Relaxed structures from a DFT study of interstitial H near the interface of amorphous Al2O3 on amorphous In3GaZn2O8

They can include metastable forms and reference structures, such as a clean host or a free molecule. Learned potentials proposed many of the starting structures, and made any amorphous part.

A periodic cell (Al52Ga10HIn30O158Zn20, charge -1), relaxed in r2SCAN:
271
Lattice="11 0 0 0 11 0 0 0 26.1985" pbc="T T T"
O 9.707 4.791 0.232
O 7.588 9.426 0.23
O 0.38 10.1 0.195
In 8.185 3.458 0.401
In 2.578 3.782 0.518
O 5.573 7.175 0.601
Zn 6.95 0.181 0.796
Zn 3.563 0.39 0.758
Ga 5.776 5.28 1.001
O 5.99 3.13 1.09
In 0.091 6.014 1.102
In 9.444 9.105 1.093
In 3.529 7.479 1.16
O 1.367 7.733 1.249
O 3.9 5.237 1.375
Zn 0.026 2.605 1.563
O 3.283 9.706 1.734
O 9.173 2.29 1.772
O 3.271 2.115 1.857
Zn 1.36 9.847 1.964
O 1.007 4.21 2.196
O 9.681 7.339 2.317
O 5.863 0.085 2.41
O 0.857 0.903 2.511
O 6.68 5.604 2.63
O 8.857 10.501 2.553
In 5.338 2.096 2.764
H 1.096 7.226 2.911
Zn 8.504 5.921 3.02
O 4.118 7.261 3.233
Zn 4.092 5.113 3.34
Ga 10.319 0.211 3.426
Ga 2.341 1.636 3.445
Zn 8.848 2.783 3.589
O 0.227 9.545 3.621
In 4.345 9.598 3.552
O 0.847 6.862 3.792
O 7.157 1.975 3.938
O 9.518 4.554 3.99
O 4.764 3.531 4.128
O 3.61 0.518 4.22
Ga 10.215 7.897 4.152
In 7.277 10.743 4.196
In 0.699 4.529 4.262
O 6.167 8.972 4.258
In 6.261 6.912 4.506
O 10.029 1.535 4.611
Zn 2.763 7.151 4.698
O 2.698 5.272 4.783
O 8.56 7.168 4.814
O 1.744 2.663 4.853
O 3.024 8.938 5.268
Zn 1.192 9.563 5.389
In 6.277 2.94 5.604
O 6.851 5.104 5.648
O 8.806 10.192 5.616
O 10.81 8.213 5.941
O 6.298 0.539 5.996
Zn 4.279 0.584 6.056
In 8.979 4.987 6.08
O 0.164 4.987 6.23
O 4.938 6.912 6.206
In 3.065 3.987 6.304
In 9.171 1.08 6.491
Zn 1.128 1.67 6.489
O 4.476 2.471 6.599
O 8.096 3.008 6.713
In 8.838 8.467 6.89
O 1.066 10.747 6.876
Zn 0.381 6.673 7.08
In 3.944 8.382 7.223
Zn 5.815 5.537 7.29
O 10.564 2.208 7.437
O 9.332 6.469 7.614
O 4.261 10.428 7.678
O 2.097 2.835 7.769
O 1.797 7.843 7.877
O 7.081 8.756 7.998
In 6.417 10.817 8.016
O 4.134 4.767 8.101
Ga 0.906 9.534 8.232
O 8.361 0.602 8.387
In 3.992 2.571 8.712
In 7.772 2.822 8.838
O 10.149 9.175 8.813
O 5.941 1.764 8.909
O 6.803 4.877 8.88
In 0.354 3.06 9.118
Zn 8.605 5.652 9.234
O 4.367 8.116 9.324
O 9.417 3.907 9.719
Zn 2.284 7.537 9.831
O 1.79 9.711 9.858
In 3.93 10.191 9.933
In 6.567 8.236 9.999
O 3.213 1.16 10.063
In 4.839 5.227 10.065
In 9.207 0.074 10.211
O 6.07 10.298 10.233
O 10.79 1.381 10.368
O 1.817 3.75 10.41
O 8.511 7.223 10.429
Ga 10.17 8.07 10.362
O 0.546 6.923 10.64
Zn 1.423 0.465 10.687
O 4.637 3.276 10.734
Zn 5.957 1.675 10.934
O 7.934 1.703 10.887
O 3.204 6.321 11.069
O 6.03 6.497 11.194
Ga 2.99 2.724 11.552
O 9.875 9.524 11.556
In 9.247 2.962 11.839
In 1.435 5.309 11.86
O 3.719 9.553 12.039
Zn 7.88 6.358 12.142
O 2.059 1.283 12.343
In 4.485 7.495 12.297
O 10.832 4.028 12.459
O 7.963 4.514 12.638
O 6.257 8.609 12.64
O 5.276 1.256 12.699
Zn 5.517 10.376 12.775
O 2.881 4.049 12.854
O 9.987 1.4 13.313
Ga 9.91 8.938 13.316
O 8.687 7.537 13.518
Ga 0.805 1.422 13.626
In 2.43 9.457 13.651
O 0.608 8.351 13.762
O 3.395 7.519 14.01
O 0.928 5.633 14.08
Ga 5.859 2.051 14.219
Al 10.952 4.206 14.188
O 5.661 3.898 14.268
Al 7.509 4.19 14.305
Zn 3.828 4.498 14.348
O 7.668 2.397 14.512
In 7.112 8.504 14.563
O 1.272 10.924 14.593
O 6.323 10.444 14.674
O 0.909 2.854 14.768
O 9.381 9.901 14.833
Al 0.736 7.072 14.981
O 9.448 4.458 15.107
In 9.123 1.058 15.221
O 7.268 5.668 15.382
O 3.043 9.371 15.729
O 5.213 1.553 15.939
O 4.018 5.746 15.901
O 10.192 7.233 15.887
Al 3.621 7.622 15.851
O 5.599 7.657 15.926
Al 8.948 5.96 15.985
Al 6.119 0.047 16.292
O 2.971 3.505 16.311
O 1.907 6.886 16.255
Al 9.737 8.939 16.318
Al 1.79 10.5 16.275
Al 5.738 5.825 16.386
Al 1.209 2.623 16.528
O 8.054 8.43 16.623
O 10.37 2.033 16.718
Al 2.346 5.177 16.695
O 7.804 0.367 16.797
O 2.032 1.113 16.891
Al 4.5 2.846 16.963
O 0.615 4.309 17.047
O 0.256 9.7 16.951
O 5.694 4.158 17.235
Al 9.754 3.579 17.364
O 5.468 9.827 17.389
Al 6.503 8.252 17.476
O 8.861 5.162 17.572
O 8.011 2.87 17.807
O 3.843 7.729 17.864
O 6.579 6.389 17.962
Al 7.229 4.435 18.11
O 2.562 10.231 18.229
Al 7.886 1.217 18.341
Al 4.061 9.384 18.343
O 4.162 1.999 18.454
O 2.519 5.288 18.455
Al 2.497 1.109 18.718
Al 0.807 9.606 18.684
O 1.401 2.572 18.798
Al 2.681 6.952 18.943
Al 1.068 4.369 19.084
O 6.439 0.595 19.166
O 10.162 3.493 19.178
O 1.298 7.988 19.168
O 6.789 8.538 19.231
O 10.126 9.092 19.294
O 9.294 0.883 19.367
O 0.003 5.756 19.446
O 0.759 0.212 19.548
Al 10.85 1.856 19.526
Al 7.17 6.811 19.682
O 7.453 4.721 19.866
Al 9.393 5.046 19.93
Al 10.63 7.436 19.924
Al 5.022 1.523 19.955
O 8.879 6.813 20.03
O 4.492 9.342 20.136
Al 6.344 9.975 20.284
Al 9.446 10.361 20.272
O 3.294 0.866 20.411
O 3.395 6.782 20.547
O 5.847 2.808 20.947
O 1.771 4.315 20.916
O 5.891 6.384 20.855
O 7.935 10.202 21.065
O 0.398 1.913 21.267
Al 6.078 4.621 21.283
Al 4.793 7.758 21.298
Al 0.93 0.202 21.449
O 5.501 0.325 21.367
O 2.027 9.805 21.536
Al 3.74 10.456 21.483
O 9.757 4.657 21.631
Al 2.904 5.488 21.629
O 0.119 7.413 21.635
O 10.384 10.419 21.74
O 6.154 8.759 21.952
Al 1.298 3.106 22.131
O 4.333 4.571 22.172
Al 6.44 1.607 22.259
Al 1.667 8.14 22.393
O 8.119 2.13 22.529
Al 0.105 5.722 22.544
O 3.603 8.278 22.592
Al 7.539 9.545 22.654
Al 8.705 3.862 22.796
O 7.142 4.775 22.784
O 1.885 6.306 22.803
O 2.734 2.422 22.983
O 3.921 10.9 23.3
O 0.984 0.428 23.418
O 0.554 4.048 23.353
Al 10.458 10.026 23.442
O 6.97 0.033 23.546
Al 4.136 3.384 23.472
O 8.983 8.906 23.478
O 5.571 2.343 23.649
Al 2.608 0.882 23.872
O 9.976 5.926 23.885
O 0.741 8.816 23.873
O 5.024 6.416 24.052
Al 8.523 1.498 24.208
Al 6.577 5.731 24.194
Al 4.117 7.859 24.216
Al 5.365 10.752 24.33
O 9.217 3.243 24.398
Al 9.284 7.394 24.423
O 9.806 0.32 24.573
O 7.574 7.096 24.805
O 5.369 9.056 24.794
Al 10.805 4.112 25.01
O 4.045 3.379 25.247
Al 0.469 0.72 25.372
O 2.817 8.051 25.385
O 2.291 0.736 25.558
O 7.434 1.716 25.623
Al 5.655 2.501 25.559
O 6.62 4.629 25.573
Al 1.049 8.462 25.639
O 5.141 0.712 25.807
O 0.336 2.446 25.831
O 1.222 5.045 25.779
O 10.298 7.777 25.832
Al 6.552 8.186 25.787

A periodic cell (Al52Ga10HIn30O158Zn20, charge -1), relaxed in r2SCAN:
271
Lattice="11 0 0 0 11 0 0 0 26.1985" pbc="T T T"
O 7.535 9.482 0.206
O 0.303 10.081 0.175
In 8.157 3.501 0.376
O 5.503 7.152 0.584
Zn 3.577 0.279 0.711
In 2.519 3.663 0.667
Zn 6.887 0.249 0.75
O 9.055 5.222 0.936
Ga 5.685 5.25 1.014
O 5.923 3.157 1.129
In 10.832 6.234 1.137
In 3.444 7.46 1.147
O 1.289 7.767 1.144
In 9.384 9.219 1.086
O 3.785 5.22 1.358
Zn -0.001 2.184 1.622
O 9.137 2.245 1.651
O 3.274 9.631 1.71
O 3.327 1.945 1.784
Zn 1.333 9.755 1.988
O 9.376 7.524 2.344
O 5.875 0.066 2.384
O 1.266 3.414 2.478
O 8.888 10.553 2.618
O 0.854 0.642 2.65
O 6.49 5.596 2.702
Zn 8.412 5.686 2.715
In 5.257 2.055 2.802
O 4.037 7.233 3.205
Zn 4.057 5.137 3.332
Ga 2.264 1.707 3.378
O 0.401 6.288 3.366
H 1.3 6.646 3.375
Zn 8.833 2.695 3.485
In 4.34 9.604 3.521
O 0.237 9.31 3.625
Ga 10.31 10.975 3.734
O 7.109 1.986 3.905
O 9.39 4.49 3.986
Ga 10.131 7.723 4.074
In 7.285 10.725 4.143
O 3.679 0.582 4.151
O 4.65 3.539 4.17
O 6.168 8.956 4.223
In 0.566 4.265 4.327
In 6.376 6.909 4.482
O 10.053 1.576 4.584
O 2.542 5.297 4.781
O 1.788 2.53 4.985
Zn 3.226 7.04 4.993
O 8.514 7.152 4.965
O 3.129 8.932 5.28
Zn 1.248 9.319 5.358
O 9.011 10.212 5.472
In 6.315 2.946 5.588
O 6.799 5.082 5.663
O 10.885 7.969 5.817
O 6.401 0.496 5.983
Zn 4.345 0.563 5.991
In 8.927 5.043 6.05
In 3.116 3.871 6.166
O 4.918 6.936 6.161
O 0.066 4.824 6.284
In 9.172 1.117 6.467
Zn 1.246 1.502 6.591
O 4.56 2.426 6.612
O 8.135 3.021 6.723
In 8.911 8.447 6.84
O 1.151 10.581 6.794
Zn 0.419 6.533 7.078
Zn 5.783 5.516 7.281
In 3.999 8.442 7.275
O 10.662 1.932 7.555
O 9.373 6.469 7.636
O 4.301 10.481 7.681
O 2.142 2.835 7.755
O 1.822 7.78 7.87
O 7.122 8.756 7.935
In 6.444 10.825 8.029
O 4.138 4.767 8.073
Ga 0.944 9.48 8.222
O 8.373 0.6 8.367
In 4.018 2.592 8.702
In 7.783 2.837 8.84
O 10.179 9.159 8.776
O 5.96 1.772 8.933
O 6.818 4.892 8.875
In 0.383 3.072 9.083
Zn 8.629 5.654 9.229
O 4.402 8.129 9.333
O 9.451 3.911 9.696
Zn 2.296 7.524 9.826
O 1.823 9.722 9.84
In 4.849 5.25 10.047
In 6.611 8.227 9.951
In 3.962 10.223 9.954
O 3.22 1.184 10.059
In 9.241 0.108 10.189
O 6.108 10.275 10.223
Ga 10.184 8.079 10.346
O 10.798 1.435 10.441
O 1.813 3.77 10.41
O 8.531 7.225 10.428
Zn 1.428 0.48 10.672
O 4.644 3.305 10.733
O 0.562 6.941 10.656
O 7.956 1.734 10.881
Zn 5.982 1.746 10.951
O 3.224 6.335 11.072
O 6.05 6.513 11.185
Ga 2.992 2.74 11.537
O 9.895 9.539 11.536
In 9.299 2.974 11.826
In 1.447 5.326 11.868
O 3.747 9.573 12.037
Zn 7.894 6.373 12.146
O 2.079 1.29 12.338
In 4.511 7.513 12.292
O 10.83 4.088 12.494
O 5.301 1.267 12.693
O 8 4.531 12.661
O 6.276 8.619 12.662
O 2.883 4.056 12.849
Zn 5.555 10.39 12.758
O 10.008 1.432 13.325
Ga 9.93 8.954 13.3
O 8.711 7.552 13.521
Ga 0.829 1.444 13.623
In 2.45 9.483 13.642
O 0.627 8.371 13.759
O 3.411 7.553 14.003
O 0.972 5.644 14.125
Ga 5.875 2.05 14.221
Al 10.976 4.231 14.224
O 5.657 3.902 14.262
Al 7.483 4.201 14.303
Zn 3.822 4.5 14.351
O 7.678 2.42 14.527
In 7.143 8.544 14.565
O 1.289 10.942 14.588
O 6.346 10.486 14.671
O 0.933 2.867 14.774
O 9.391 9.919 14.821
Al 0.758 7.103 14.989
In 9.148 1.083 15.222
O 9.504 4.455 15.216
O 7.287 5.677 15.384
O 3.075 9.409 15.727
Al 3.642 7.657 15.84
O 5.229 1.58 15.947
O 4.033 5.781 15.887
O 10.212 7.263 15.892
O 5.619 7.688 15.923
Al 8.958 6.001 16.003
Al 6.138 0.077 16.292
O 2.993 3.543 16.298
O 1.929 6.938 16.267
Al 9.755 8.969 16.312
Al 1.814 10.531 16.265
Al 5.749 5.861 16.383
Al 1.232 2.651 16.535
O 8.073 8.448 16.625
O 10.394 2.057 16.732
Al 2.366 5.218 16.681
O 7.826 0.392 16.794
O 2.068 1.145 16.877
O 0.276 9.735 16.935
Al 4.52 2.886 16.955
O 0.644 4.348 17.038
O 5.705 4.201 17.233
Al 9.762 3.641 17.293
O 5.486 9.858 17.388
Al 6.517 8.284 17.477
O 8.87 5.223 17.602
O 8.02 2.921 17.774
O 3.862 7.762 17.868
O 6.585 6.429 17.965
Al 7.24 4.481 18.111
O 2.572 10.267 18.227
Al 7.895 1.272 18.319
Al 4.07 9.42 18.328
O 2.531 5.324 18.445
O 4.179 2.057 18.453
Al 2.522 1.151 18.703
Al 0.814 9.643 18.668
O 1.415 2.603 18.774
Al 2.682 6.988 18.931
Al 1.065 4.406 19.047
O 6.445 0.651 19.143
O 10.177 3.534 19.134
O 1.302 8.029 19.165
O 6.798 8.579 19.234
O 10.119 9.122 19.256
O 9.289 0.924 19.354
O 0.012 5.797 19.436
O 0.753 0.244 19.53
Al 10.848 1.892 19.48
Al 7.177 6.849 19.685
O 7.458 4.768 19.869
Al 9.403 5.069 19.91
Al 10.627 7.473 19.904
Al 5.044 1.586 19.952
O 8.885 6.843 20.044
O 4.498 9.398 20.125
Al 9.433 10.388 20.233
Al 6.341 10.039 20.259
O 3.31 0.921 20.394
O 3.381 6.822 20.546
O 5.87 2.876 20.945
O 1.772 4.351 20.896
O 5.886 6.434 20.856
O 7.93 10.24 21.049
O 0.383 1.942 21.236
Al 6.095 4.677 21.293
Al 4.778 7.802 21.293
Al 0.907 0.231 21.43
O 5.534 0.406 21.359
O 2.029 9.854 21.518
Al 3.746 10.514 21.451
O 9.807 4.655 21.61
Al 2.891 5.527 21.627
O 0.106 7.465 21.622
O 10.369 10.428 21.705
O 6.116 8.821 21.962
Al 1.305 3.126 22.075
O 4.311 4.6 22.177
Al 6.456 1.72 22.274
Al 1.66 8.184 22.373
Al 0.065 5.778 22.513
O 3.569 8.302 22.58
Al 7.508 9.594 22.631
O 8.121 2.3 22.655
O 7.142 4.871 22.803
O 1.838 6.326 22.802
Al 8.773 4.094 22.943
O 2.712 2.427 22.957
O 3.941 10.927 23.254
O 0.967 0.457 23.383
O 0.6 4.058 23.36
O 8.925 8.901 23.446
Al 10.39 10.001 23.389
O 6.99 0.096 23.542
Al 4.082 3.42 23.481
O 5.527 2.406 23.654
Al 2.611 0.874 23.834
O 9.772 5.905 23.758
O 0.704 8.847 23.847
O 4.942 6.44 24.028
Al 8.477 1.491 24.224
Al 6.482 5.758 24.21
Al 4.085 7.905 24.207
Al 5.366 10.789 24.308
Al 9.174 7.388 24.397
O 9.777 0.314 24.521
O 9.282 3.347 24.574
O 7.488 7.106 24.831
O 5.336 9.093 24.798
Al 0.004 3.787 24.979
Al 0.49 0.581 25.295
O 3.915 3.375 25.259
O 2.767 8.045 25.346
O 2.304 0.555 25.495
O 6.48 4.575 25.525
O 7.392 1.773 25.61
Al 5.599 2.583 25.567
Al 1.004 8.473 25.61
O 5.131 0.75 25.775
O 0.41 2.27 25.844
O 10.221 7.773 25.778
Al 6.494 8.21 25.824
O 0.87 4.852 26.103

A periodic cell (Al52Ga10HIn30O158Zn20, charge +1), relaxed in r2SCAN:
271
Lattice="11 0 0 0 11 0 0 0 26.1985" pbc="T T T"
O 0.393 10.182 0.179
In 8.304 3.512 0.297
O 7.513 9.443 0.258
In 2.493 3.679 0.406
O 5.543 7.073 0.59
Zn 6.854 0.198 0.82
Zn 3.586 0.35 0.784
Ga 5.683 5.183 1.034
O 9.223 5.2 1.003
O 5.916 3.159 1.131
In 3.464 7.412 1.08
In 9.377 9.22 1.129
O 1.342 7.847 1.182
O 3.779 5.137 1.372
In 10.972 6.271 1.365
Zn 0.043 2.225 1.595
O 9.181 2.3 1.694
O 3.27 9.689 1.736
O 3.213 2.039 1.952
Zn 1.321 9.782 1.984
O 5.798 0.121 2.437
O 1.112 3.8 2.385
O 9.368 7.531 2.413
O 8.819 10.591 2.596
O 0.809 0.713 2.661
H 1.988 3.576 2.735
Zn 8.406 5.696 2.698
In 5.274 2.135 2.797
O 6.474 5.592 2.753
O 3.905 7.218 3.136
Zn 4.116 5.19 3.391
Ga 2.307 1.431 3.532
Zn 8.828 2.728 3.513
O 0.501 6.463 3.56
O 0.198 9.384 3.649
In 4.254 9.418 3.566
Ga 10.23 0.004 3.721
O 7.111 1.987 3.928
O 9.384 4.513 4.042
Ga 10.145 7.708 4.129
In 7.208 10.718 4.142
O 4.662 3.54 4.217
O 6.134 8.914 4.191
O 3.559 0.33 4.307
Zn 2.261 7.082 4.253
In 0.527 4.438 4.423
O 10.019 1.571 4.62
In 6.391 6.878 4.572
O 2.565 5.244 4.779
O 1.746 2.561 4.884
O 8.502 7.142 5.032
O 2.92 8.662 5.191
Zn 1.165 9.428 5.391
O 8.935 10.212 5.46
In 6.299 2.887 5.634
O 6.81 4.999 5.68
O 10.825 8.051 5.9
O 6.373 0.485 5.996
Zn 4.319 0.492 6.071
In 8.895 5.02 6.11
In 3.146 3.879 6.163
O 5.103 6.913 6.244
O 0.038 4.837 6.395
In 9.13 1.087 6.482
Zn 1.178 1.572 6.541
O 4.512 2.365 6.612
O 8.108 2.979 6.766
In 8.88 8.44 6.848
O 1.193 10.637 6.84
Zn 0.346 6.569 7.145
In 3.859 8.249 7.123
Zn 5.829 5.491 7.324
O 10.619 1.94 7.548
O 4.285 10.287 7.604
O 2.111 2.853 7.712
O 9.324 6.458 7.681
O 1.767 7.769 7.871
O 7.15 8.744 7.952
In 6.41 10.762 8.024
O 4.149 4.718 8.065
Ga 0.928 9.488 8.226
O 8.345 0.54 8.368
In 3.97 2.558 8.705
O 10.165 9.168 8.773
O 5.926 1.717 8.915
In 7.752 2.786 8.87
O 6.811 4.837 8.91
In 0.37 3.039 9.097
O 4.358 8.029 9.228
Zn 8.621 5.604 9.28
O 9.431 3.857 9.694
Zn 2.272 7.515 9.821
O 1.797 9.66 9.85
In 6.552 8.159 9.896
In 3.938 10.109 9.878
O 3.239 1.075 9.984
In 4.801 5.211 10.051
In 9.27 0.084 10.159
O 6.063 10.198 10.177
Ga 10.146 8.062 10.332
O 10.84 1.369 10.397
O 1.844 3.751 10.372
O 8.489 7.219 10.409
O 0.512 6.901 10.586
Zn 1.481 0.455 10.668
O 4.62 3.255 10.717
Zn 5.942 1.644 10.924
O 7.943 1.67 10.86
O 3.193 6.324 11.057
O 6.004 6.5 11.146
O 9.857 9.527 11.506
Ga 2.989 2.768 11.571
In 9.232 2.942 11.849
In 1.421 5.322 11.832
O 3.726 9.537 12.006
Zn 7.864 6.392 12.143
O 2.098 1.307 12.321
In 4.484 7.482 12.303
O 10.851 3.998 12.398
O 7.939 4.527 12.567
O 5.3 1.232 12.682
O 6.243 8.574 12.674
O 2.892 4.1 12.845
Zn 5.518 10.349 12.792
O 10.005 1.402 13.295
Ga 9.918 8.976 13.289
O 8.701 7.573 13.484
Ga 0.824 1.447 13.599
In 2.454 9.481 13.648
O 0.622 8.393 13.722
O 0.897 5.675 13.997
O 3.395 7.539 14.01
Al 10.947 4.232 14.123
Ga 5.88 2.063 14.192
O 5.672 3.909 14.232
Al 7.526 4.223 14.26
Zn 3.844 4.515 14.356
O 7.691 2.419 14.454
In 7.129 8.508 14.575
O 1.31 10.966 14.581
O 0.912 2.894 14.732
O 6.345 10.457 14.666
O 9.406 9.931 14.814
Al 0.747 7.098 14.935
O 9.426 4.513 14.972
In 9.129 1.085 15.209
O 7.269 5.714 15.336
O 3.048 9.395 15.729
O 10.201 7.257 15.846
O 5.233 1.58 15.916
O 4.042 5.773 15.906
Al 8.969 5.964 15.925
Al 3.631 7.645 15.854
O 5.612 7.69 15.944
O 1.909 6.887 16.219
Al 6.134 0.071 16.279
O 2.988 3.531 16.288
Al 9.759 8.962 16.297
Al 1.8 10.535 16.274
Al 5.767 5.86 16.384
Al 1.206 2.652 16.484
O 8.073 8.48 16.619
O 10.371 2.074 16.701
Al 2.37 5.199 16.697
O 7.814 0.407 16.792
O 2.023 1.154 16.898
Al 4.531 2.88 16.942
O 0.268 9.728 16.953
O 0.63 4.312 17.077
O 5.733 4.188 17.221
Al 9.77 3.581 17.438
O 5.487 9.864 17.396
O 8.882 5.16 17.504
Al 6.531 8.292 17.481
O 8.032 2.888 17.857
O 3.842 7.769 17.859
O 6.622 6.418 17.966
Al 7.266 4.469 18.109
O 2.571 10.271 18.234
Al 7.909 1.227 18.349
Al 4.074 9.423 18.341
O 4.194 2.035 18.438
O 2.534 5.319 18.454
Al 2.528 1.15 18.714
Al 0.817 9.633 18.689
O 1.418 2.586 18.862
Al 2.697 6.982 18.941
Al 1.095 4.388 19.089
O 6.467 0.607 19.187
O 10.171 3.512 19.242
O 1.313 8.012 19.181
O 6.827 8.572 19.24
O 10.143 9.106 19.314
O 9.31 0.901 19.393
O 0.021 5.762 19.505
O 0.763 0.22 19.595
Al 10.872 1.87 19.57
Al 7.212 6.846 19.681
Al 5.055 1.549 19.936
O 7.503 4.755 19.877
Al 10.656 7.457 19.944
Al 9.422 5.06 20.036
O 8.91 6.832 20.088
O 4.526 9.383 20.142
Al 6.378 10.01 20.294
Al 9.473 10.375 20.291
O 3.354 0.888 20.398
O 3.431 6.811 20.533
O 5.899 2.855 20.919
O 1.816 4.346 20.912
O 5.926 6.42 20.851
O 7.964 10.216 21.102
O 0.404 1.931 21.319
Al 6.119 4.67 21.271
Al 4.817 7.789 21.279
O 5.557 0.373 21.409
Al 0.932 0.217 21.482
Al 3.777 10.488 21.49
Al 2.949 5.52 21.616
O 2.058 9.854 21.576
O 0.152 7.441 21.662
O 9.781 4.693 21.762
O 10.395 10.428 21.779
O 6.163 8.777 21.969
Al 1.373 3.119 22.101
O 4.369 4.583 22.15
Al 6.443 1.715 22.227
Al 1.708 8.18 22.407
Al 0.18 5.784 22.569
O 3.633 8.306 22.58
O 8.133 2.14 22.695
Al 7.57 9.493 22.658
O 7.16 4.782 22.798
O 1.951 6.348 22.806
O 2.788 2.395 22.938
Al 8.71 3.865 22.903
O 3.963 10.896 23.319
Al 4.156 3.392 23.437
O 0.736 4.099 23.365
O 1.007 0.448 23.475
O 9.001 8.859 23.498
Al 10.458 9.998 23.465
O 5.589 2.362 23.651
O 7.038 10.953 23.652
Al 2.658 0.889 23.88
O 0.751 8.825 23.888
O 5.018 6.401 24.045
O 10.207 5.981 24.055
Al 8.327 1.187 24.23
Al 6.556 5.704 24.218
Al 4.123 7.851 24.198
Al 5.377 10.721 24.37
Al 9.303 7.386 24.503
O 9.803 0.31 24.583
O 9.291 3.55 24.56
O 7.589 7.041 24.844
O 5.363 9.025 24.832
Al 10.93 4.241 24.912
O 4.011 3.394 25.212
Al 0.511 0.743 25.326
O 2.802 8.028 25.344
O 6.559 4.53 25.546
O 2.348 0.811 25.574
O 7.434 1.752 25.646
Al 5.676 2.577 25.567
Al 1.034 8.513 25.652
O 5.158 0.738 25.816
Al 6.538 8.134 25.829
O 0.432 2.498 25.858
O 10.242 7.881 25.913
O 0.982 5.072 26.096
